Relaxed structures: P63mc ZnO(11-20) on I4/mmm K2HgO2(001)

1 cell of ZnO(11-20) on 2 of K2HgO2(001), with [1-100] along [1-10]; the film is strained by +4.8% and −2.6% in the plane and −0.9% along its normal. The learned potential PET-MAD placed the film on the substrate, for up to three pairs of terminations. DFT then relaxed up to 6 Å on each side of the interface, with the rest of the substrate held and the rest of the film rigid, and the same atoms of each slab alone.

The interface (6 Hg, 12 K, 40 O and 28 Zn atoms), relaxed in r2SCAN+rVV10:
86
Lattice="3.856 3.856 0 -3.856 3.856 0 0 0 56" pbc="T T F"
K -1.921 1.931 7.411
K -1.921 5.787 7.411
O -3.848 3.859 7.832
O 0.008 3.859 7.832
Hg -3.852 3.859 9.806
Hg 0.004 3.859 9.806
O -0.005 3.855 11.777
O 3.851 3.855 11.777
K -1.928 1.928 12.162
K 1.928 1.928 12.162
K 0 0 14.402
K 0 3.856 14.402
O -1.928 1.928 14.793
O 1.928 1.928 14.793
Hg -1.928 1.928 16.779
Hg 1.928 1.928 16.779
O -1.928 1.928 18.765
O 1.928 1.928 18.765
K 0 0 19.157
K 0 3.856 19.157
K -1.928 1.928 21.396
K 1.928 1.928 21.396
O 3.841 3.847 21.782
O 0.009 3.871 21.781
Hg 3.804 3.805 23.753
Hg 0.052 3.91 23.752
O 3.795 3.802 25.725
O 0.057 3.921 25.724
K 1.796 1.867 25.828
K -1.864 2.063 25.828
Zn 3.418 3.584 27.906
Zn 0.274 4.297 27.906
O 2.08 4.914 28.005
O -1.056 5.634 28.005
O 0.15 3.045 29.411
O -3.042 3.708 29.411
Zn 1.57 1.668 29.487
Zn -1.665 2.288 29.486
Zn 3.503 3.582 31.033
Zn 0.276 4.211 31.033
O 2.093 4.976 31.076
O -1.118 5.621 31.077
O 0.166 3.059 32.632
O -3.057 3.692 32.633
Zn 1.566 1.655 32.655
Zn -1.653 2.291 32.655
Zn 3.505 3.573 34.239
Zn 0.283 4.207 34.239
O 2.101 4.985 34.238
O -1.127 5.614 34.239
Zn 1.577 1.645 35.84
Zn -1.645 2.279 35.84
O 0.173 3.057 35.84
O -3.055 3.686 35.84
Zn 3.505 3.573 37.441
Zn 0.283 4.207 37.441
O 2.101 4.985 37.441
O -1.127 5.614 37.442
Zn 1.577 1.645 39.043
Zn -1.645 2.279 39.043
O 0.173 3.057 39.042
O -3.055 3.686 39.043
Zn 3.505 3.573 40.644
Zn 0.283 4.207 40.644
O 2.101 4.985 40.644
O -1.127 5.614 40.644
Zn 1.577 1.645 42.246
Zn -1.645 2.279 42.246
O 0.173 3.057 42.245
O -3.055 3.686 42.246
Zn 3.505 3.573 43.847
Zn 0.283 4.207 43.847
O 2.101 4.985 43.847
O -1.127 5.614 43.847
Zn 1.555 1.643 45.42
Zn -1.641 2.302 45.42
O 0.177 3.075 45.453
O -3.072 3.682 45.452
O 2.124 5.006 47.045
O -1.148 5.592 47.043
Zn 3.466 3.543 47.086
Zn 0.316 4.249 47.086
Zn 1.296 1.594 48.39
Zn -1.59 2.565 48.389
O 0.199 3.069 48.625
O -3.064 3.662 48.623

The strained slab of P63mc ZnO(11-20) alone (28 O and 28 Zn atoms), relaxed in r2SCAN+rVV10:
56
Lattice="3.856 3.856 0 -3.856 3.856 0 0 0 34.56" pbc="T T F"
O 2.106 5.014 6.9
O -1.156 5.608 6.901
Zn 3.205 3.54 7.135
Zn 0.318 4.511 7.137
Zn 1.518 1.633 8.438
Zn -1.632 2.339 8.439
O 0.175 3.097 8.482
O -3.095 3.683 8.483
Zn 3.463 3.588 10.106
Zn 0.268 4.248 10.106
O 2.086 5.021 10.071
O -1.165 5.626 10.072
Zn 1.552 1.663 11.675
Zn -1.666 2.302 11.675
O 0.153 3.075 11.681
O -3.076 3.703 11.682
Zn 3.48 3.594 13.274
Zn 0.258 4.228 13.274
O 2.076 5.005 13.273
O -1.151 5.635 13.274
Zn 1.552 1.666 14.875
Zn -1.67 2.3 14.875
O 0.148 3.077 14.875
O -3.079 3.707 14.875
Zn 3.48 3.594 16.477
Zn 0.258 4.228 16.477
O 2.076 5.005 16.476
O -1.151 5.635 16.477
Zn 1.552 1.666 18.078
Zn -1.67 2.3 18.078
O 0.148 3.077 18.078
O -3.079 3.707 18.078
Zn 3.48 3.594 19.679
Zn 0.258 4.228 19.679
O 2.076 5.005 19.679
O -1.151 5.635 19.68
Zn 1.552 1.666 21.281
Zn -1.67 2.3 21.281
O 0.148 3.077 21.28
O -3.079 3.707 21.281
Zn 3.48 3.594 22.882
Zn 0.258 4.228 22.882
O 2.076 5.005 22.882
O -1.151 5.635 22.882
Zn 1.53 1.663 24.455
Zn -1.666 2.322 24.455
O 0.152 3.096 24.488
O -3.097 3.703 24.487
Zn 3.442 3.563 26.121
Zn 0.291 4.27 26.121
O 2.1 5.027 26.08
O -1.173 5.613 26.079
Zn 1.272 1.615 27.425
Zn -1.615 2.586 27.424
O 0.174 3.089 27.66
O -3.089 3.683 27.658
